Relaxed structures from a DFT study of AlH2(Me-amd) adsorbed on Al-terminated θ-CuAl2(001)

They can include metastable forms and reference structures, such as a clean host or a free molecule. Learned potentials proposed many of the starting structures, and made any amorphous part.

A slab (Al65C4Cu24H11N2), relaxed in rev-vdW-DF2 with the first 48 atoms held:
106
Lattice="12.0884 0 0 0 12.0884 0 0 0 25" pbc="T T F"
Al 3.979 0.957 6
Al 10.023 0.957 6
Al 0.957 2.065 6
Al 7.001 2.065 6
Al 5.088 3.979 6
Al 11.132 3.979 6
Al 2.065 5.088 6
Al 8.11 5.088 6
Al 3.979 7.001 6
Al 10.023 7.001 6
Al 0.957 8.11 6
Al 7.001 8.11 6
Al 5.088 10.023 6
Al 11.132 10.023 6
Al 2.065 11.132 6
Al 8.11 11.132 6
Cu 0 0 7.218
Cu 6.044 0 7.218
Cu 3.022 3.022 7.218
Cu 9.066 3.022 7.218
Cu 0 6.044 7.218
Cu 6.044 6.044 7.218
Cu 3.022 9.066 7.218
Cu 9.066 9.066 7.218
Al 2.065 0.957 8.435
Al 8.11 0.957 8.435
Al 5.088 2.065 8.435
Al 11.132 2.065 8.435
Al 0.957 3.979 8.435
Al 7.001 3.979 8.435
Al 3.979 5.088 8.435
Al 10.023 5.088 8.435
Al 2.065 7.001 8.435
Al 8.11 7.001 8.435
Al 5.088 8.11 8.435
Al 11.132 8.11 8.435
Al 0.957 10.023 8.435
Al 7.001 10.023 8.435
Al 3.979 11.132 8.435
Al 10.023 11.132 8.435
Cu 0 0 9.653
Cu 6.044 0 9.653
Cu 3.022 3.022 9.653
Cu 9.066 3.022 9.653
Cu 0 6.044 9.653
Cu 6.044 6.044 9.653
Cu 3.022 9.066 9.653
Cu 9.066 9.066 9.653
Al 9.962 0.916 10.732
Al 0.93 2.08 10.841
Al 5.092 3.967 10.8
Al 2.078 5.078 10.831
Al 3.981 6.976 10.83
Al 10.001 6.992 10.774
Al 0.959 8.113 10.81
Al 7.01 8.113 10.826
Al 5.115 10.021 10.817
Al 11.14 9.984 10.806
Al 2.106 11.139 10.81
Al 8.096 11.13 10.786
Al 3.987 0.982 10.857
Al 7.004 2.093 10.851
Al 11.127 3.975 10.882
Al 8.12 5.083 10.861
Cu 6.053 0.055 12.149
Cu 0.049 6.066 12.082
Cu 6.066 6.059 12.137
Cu 3.052 9.05 12.114
Cu 9.057 9.089 12.107
Cu 0.034 11.975 12.084
Cu 2.967 3.021 12.177
Cu 9.086 3.054 12.165
Al 11.063 1.762 13.039
Al 9.893 11.21 12.995
Al 2.115 0.855 13.087
Al 5.187 2.238 13.073
Al 0.819 3.949 13.107
Al 4 5.076 13.14
Al 2.144 6.947 13.095
Al 8.185 6.986 13.069
Al 11.124 8.115 13.1
Al 5.162 8.179 13.09
Al 0.946 9.907 13.101
Al 7.001 10.059 13.131
Al 3.99 11.126 13.125
Al 10.134 5.266 13.168
Al 8.039 0.993 13.28
Al 7.031 4.117 13.3
Al 9.214 3.094 14.691
N 11.007 2.237 14.897
C 11.731 3.582 14.909
H 8.246 1.685 14.989
H 7.791 4.081 14.955
N 10.553 4.532 14.958
H 10.647 0.379 15.785
H 0.265 0.87 15.855
C 11.316 1.239 15.935
H 9.572 6.101 15.939
H 11.341 6.28 15.913
H 1.429 2.993 15.969
H 1.092 4.728 16.035
C 10.52 5.55 16.023
C 0.62 3.734 16.063
H 11.153 1.627 16.952
H 10.573 5.107 17.03
H 0.155 3.606 17.056

A slab (Al65C4Cu24H11N2), relaxed in rev-vdW-DF2 with the first 48 atoms held:
106
Lattice="12.0884 0 0 0 12.0884 0 0 0 25" pbc="T T F"
Al 3.979 0.957 6
Al 10.023 0.957 6
Al 0.957 2.065 6
Al 7.001 2.065 6
Al 5.088 3.979 6
Al 11.132 3.979 6
Al 2.065 5.088 6
Al 8.11 5.088 6
Al 3.979 7.001 6
Al 10.023 7.001 6
Al 0.957 8.11 6
Al 7.001 8.11 6
Al 5.088 10.023 6
Al 11.132 10.023 6
Al 2.065 11.132 6
Al 8.11 11.132 6
Cu 0 0 7.218
Cu 6.044 0 7.218
Cu 3.022 3.022 7.218
Cu 9.066 3.022 7.218
Cu 0 6.044 7.218
Cu 6.044 6.044 7.218
Cu 3.022 9.066 7.218
Cu 9.066 9.066 7.218
Al 2.065 0.957 8.435
Al 8.11 0.957 8.435
Al 5.088 2.065 8.435
Al 11.132 2.065 8.435
Al 0.957 3.979 8.435
Al 7.001 3.979 8.435
Al 3.979 5.088 8.435
Al 10.023 5.088 8.435
Al 2.065 7.001 8.435
Al 8.11 7.001 8.435
Al 5.088 8.11 8.435
Al 11.132 8.11 8.435
Al 0.957 10.023 8.435
Al 7.001 10.023 8.435
Al 3.979 11.132 8.435
Al 10.023 11.132 8.435
Cu 0 0 9.653
Cu 6.044 0 9.653
Cu 3.022 3.022 9.653
Cu 9.066 3.022 9.653
Cu 0 6.044 9.653
Cu 6.044 6.044 9.653
Cu 3.022 9.066 9.653
Cu 9.066 9.066 9.653
Al 10.004 0.959 10.821
Al 6.994 2.065 10.787
Al 5.109 3.941 10.801
Al 11.148 3.955 10.779
Al 8.13 5.091 10.818
Al 3.947 6.985 10.771
Al 10.017 6.992 10.831
Al 0.947 8.135 10.803
Al 6.998 8.114 10.819
Al 5.098 10.007 10.818
Al 11.139 10.026 10.827
Al 8.108 11.147 10.824
Al 2.078 11.162 10.76
Al 3.97 0.981 10.853
Al 0.966 2.074 10.858
Al 2.049 5.068 10.859
Cu 12.035 0.016 12.122
Cu 9.062 3.02 12.101
Cu 6.084 6.034 12.107
Cu 0 6.081 12.127
Cu 3.025 9.071 12.101
Cu 9.076 9.063 12.131
Cu 6.009 12.061 12.138
Cu 3.027 3.004 12.233
Al 6.932 3.881 13.029
Al 3.967 5.229 12.976
Al 3.809 11.226 12.975
Al 8.065 0.982 13.135
Al 11.162 2.158 13.06
Al 10.038 5.065 13.124
Al 8.188 6.938 13.099
Al 2.078 7.028 13.099
Al 5.1 8.103 13.09
Al 11.214 8.213 13.086
Al 6.964 9.954 13.1
Al 0.993 10.075 13.121
Al 9.917 11.2 13.092
Al 0.851 4.081 13.224
Al 1.898 0.914 13.261
Al 5.154 1.962 13.288
Al 2.879 3.008 14.715
H 1.507 4.069 14.894
H 1.883 1.615 14.965
N 4.589 1.901 15.315
H 4.126 11.959 15.562
H 5.846 0.237 15.845
N 4.098 3.984 15.906
C 4.817 0.61 15.992
C 4.98 3.017 16.031
H 5.168 5.816 16.011
H 3.405 5.919 16.233
C 4.293 5.315 16.458
H 6.918 2.282 16.585
H 6.734 4.057 16.662
C 6.23 3.096 16.842
H 4.607 0.689 17.07
H 4.43 5.267 17.55
H 5.999 3.042 17.919

A slab (Al65C4Cu24H11N2), relaxed in rev-vdW-DF2 with the first 48 atoms held:
106
Lattice="12.0884 0 0 0 12.0884 0 0 0 25" pbc="T T F"
Al 3.979 0.957 6
Al 10.023 0.957 6
Al 0.957 2.065 6
Al 7.001 2.065 6
Al 5.088 3.979 6
Al 11.132 3.979 6
Al 2.065 5.088 6
Al 8.11 5.088 6
Al 3.979 7.001 6
Al 10.023 7.001 6
Al 0.957 8.11 6
Al 7.001 8.11 6
Al 5.088 10.023 6
Al 11.132 10.023 6
Al 2.065 11.132 6
Al 8.11 11.132 6
Cu 0 0 7.218
Cu 6.044 0 7.218
Cu 3.022 3.022 7.218
Cu 9.066 3.022 7.218
Cu 0 6.044 7.218
Cu 6.044 6.044 7.218
Cu 3.022 9.066 7.218
Cu 9.066 9.066 7.218
Al 2.065 0.957 8.435
Al 8.11 0.957 8.435
Al 5.088 2.065 8.435
Al 11.132 2.065 8.435
Al 0.957 3.979 8.435
Al 7.001 3.979 8.435
Al 3.979 5.088 8.435
Al 10.023 5.088 8.435
Al 2.065 7.001 8.435
Al 8.11 7.001 8.435
Al 5.088 8.11 8.435
Al 11.132 8.11 8.435
Al 0.957 10.023 8.435
Al 7.001 10.023 8.435
Al 3.979 11.132 8.435
Al 10.023 11.132 8.435
Cu 0 0 9.653
Cu 6.044 0 9.653
Cu 3.022 3.022 9.653
Cu 9.066 3.022 9.653
Cu 0 6.044 9.653
Cu 6.044 6.044 9.653
Cu 3.022 9.066 9.653
Cu 9.066 9.066 9.653
Al 10.01 0.932 10.807
Al 3.974 0.958 10.8
Al 6.971 2.065 10.83
Al 11.133 3.934 10.808
Al 5.079 3.97 10.817
Al 2.088 5.1 10.848
Al 8.117 5.087 10.806
Al 9.984 6.988 10.793
Al 6.975 8.145 10.771
Al 0.927 8.155 10.757
Al 11.137 10.03 10.806
Al 2.104 11.139 10.814
Al 8.103 11.126 10.827
Al 0.978 2.057 10.857
Al 3.978 6.995 10.912
Al 5.056 10.017 10.897
Cu 0.043 0.003 12.124
Cu 9.041 3.001 12.116
Cu 6.087 6.015 12.072
Cu 11.983 5.996 12.08
Cu 9.088 9.085 12.104
Cu 3.017 3.057 12.175
Cu 3.046 9.02 12.208
Cu 6.035 12.063 12.151
Al 1.826 6.989 13.015
Al 11.155 8.15 13.039
Al 2.25 0.806 13.062
Al 8.151 0.9 13.097
Al 11.102 2.036 13.133
Al 5.077 2.055 13.135
Al 0.837 3.898 13.073
Al 6.95 3.917 13.09
Al 9.907 5.11 13.097
Al 8.118 7.029 13.096
Al 6.977 9.933 13.065
Al 0.921 10.019 13.106
Al 10.037 11.164 13.11
Al 4.072 5.118 13.163
Al 5.238 7.992 13.206
Al 4.112 11.03 13.371
N 2.297 6.92 14.847
C 3.672 6.278 14.922
Al 3.071 8.81 14.907
H 4.25 10.265 14.89
N 4.561 7.514 14.996
H 0.406 7.209 15.693
H 0.983 5.529 15.822
C 1.296 6.587 15.873
H 6.373 6.768 15.869
H 3.141 4.49 16.012
C 5.612 7.554 16.03
H 6.12 8.527 15.967
H 4.853 4.918 16.123
C 3.836 5.338 16.108
H 2.233 9.475 16.102
H 1.652 6.809 16.89
H 5.202 7.447 17.046
H 3.651 5.82 17.082

A slab (Al65C4Cu24H11N2), relaxed in rev-vdW-DF2 with the first 48 atoms held:
106
Lattice="12.0884 0 0 0 12.0884 0 0 0 25" pbc="T T F"
Al 3.979 0.957 6
Al 10.023 0.957 6
Al 0.957 2.065 6
Al 7.001 2.065 6
Al 5.088 3.979 6
Al 11.132 3.979 6
Al 2.065 5.088 6
Al 8.11 5.088 6
Al 3.979 7.001 6
Al 10.023 7.001 6
Al 0.957 8.11 6
Al 7.001 8.11 6
Al 5.088 10.023 6
Al 11.132 10.023 6
Al 2.065 11.132 6
Al 8.11 11.132 6
Cu 0 0 7.218
Cu 6.044 0 7.218
Cu 3.022 3.022 7.218
Cu 9.066 3.022 7.218
Cu 0 6.044 7.218
Cu 6.044 6.044 7.218
Cu 3.022 9.066 7.218
Cu 9.066 9.066 7.218
Al 2.065 0.957 8.435
Al 8.11 0.957 8.435
Al 5.088 2.065 8.435
Al 11.132 2.065 8.435
Al 0.957 3.979 8.435
Al 7.001 3.979 8.435
Al 3.979 5.088 8.435
Al 10.023 5.088 8.435
Al 2.065 7.001 8.435
Al 8.11 7.001 8.435
Al 5.088 8.11 8.435
Al 11.132 8.11 8.435
Al 0.957 10.023 8.435
Al 7.001 10.023 8.435
Al 3.979 11.132 8.435
Al 10.023 11.132 8.435
Cu 0 0 9.653
Cu 6.044 0 9.653
Cu 3.022 3.022 9.653
Cu 9.066 3.022 9.653
Cu 0 6.044 9.653
Cu 6.044 6.044 9.653
Cu 3.022 9.066 9.653
Cu 9.066 9.066 9.653
Al 3.934 6.965 10.733
Al 3.951 0.93 10.787
Al 10.012 0.928 10.825
Al 0.956 2.07 10.822
Al 6.993 2.065 10.809
Al 5.09 3.948 10.816
Al 11.156 3.982 10.816
Al 2.053 5.092 10.789
Al 8.143 5.103 10.809
Al 6.965 8.119 10.834
Al 11.144 10.018 10.792
Al 8.103 11.112 10.846
Al 10.043 7.035 10.874
Al 0.979 8.146 10.865
Al 5.078 10.009 10.875
Al 2.05 11.107 10.858
Cu 3.003 3.012 12.12
Cu 9.088 3.005 12.115
Cu 6.052 5.975 12.101
Cu 3.055 9.067 12.116
Cu 0.003 12.087 12.127
Cu 6.045 12.076 12.098
Cu 0.023 6.129 12.173
Cu 9.021 9.06 12.183
Al 3.814 5.151 13.002
Al 2.124 0.896 13.073
Al 8.138 0.908 13.102
Al 5.102 2.073 13.083
Al 11.201 2.128 13.087
Al 6.989 3.894 13.099
Al 0.946 4.021 13.135
Al 10.039 5.08 13.127
Al 8.155 6.893 13.088
Al 11.301 8.388 13.064
Al 6.825 9.905 13.095
Al 10.014 11.148 13.131
Al 4.847 7.753 13.169
Al 4.015 11.17 13.224
Al 1.999 7.113 13.352
Al 1.184 10.265 13.437
C 5.697 9.575 14.934
H 2.111 7.696 14.955
N 4.886 8.275 15.002
N 4.595 10.594 14.984
Al 3.129 9.214 15.26
H 5.579 0.256 15.739
H 6.266 6.841 15.818
H 3.804 0.219 15.894
H 4.539 6.425 15.918
C 5.259 7.254 16.002
H 7.48 8.902 15.959
H 7.257 10.655 15.982
C 4.715 11.692 15.958
C 6.723 9.695 16.052
H 2.706 9.354 16.802
H 5.21 7.642 17.03
H 4.795 11.322 16.991
H 6.278 9.627 17.059
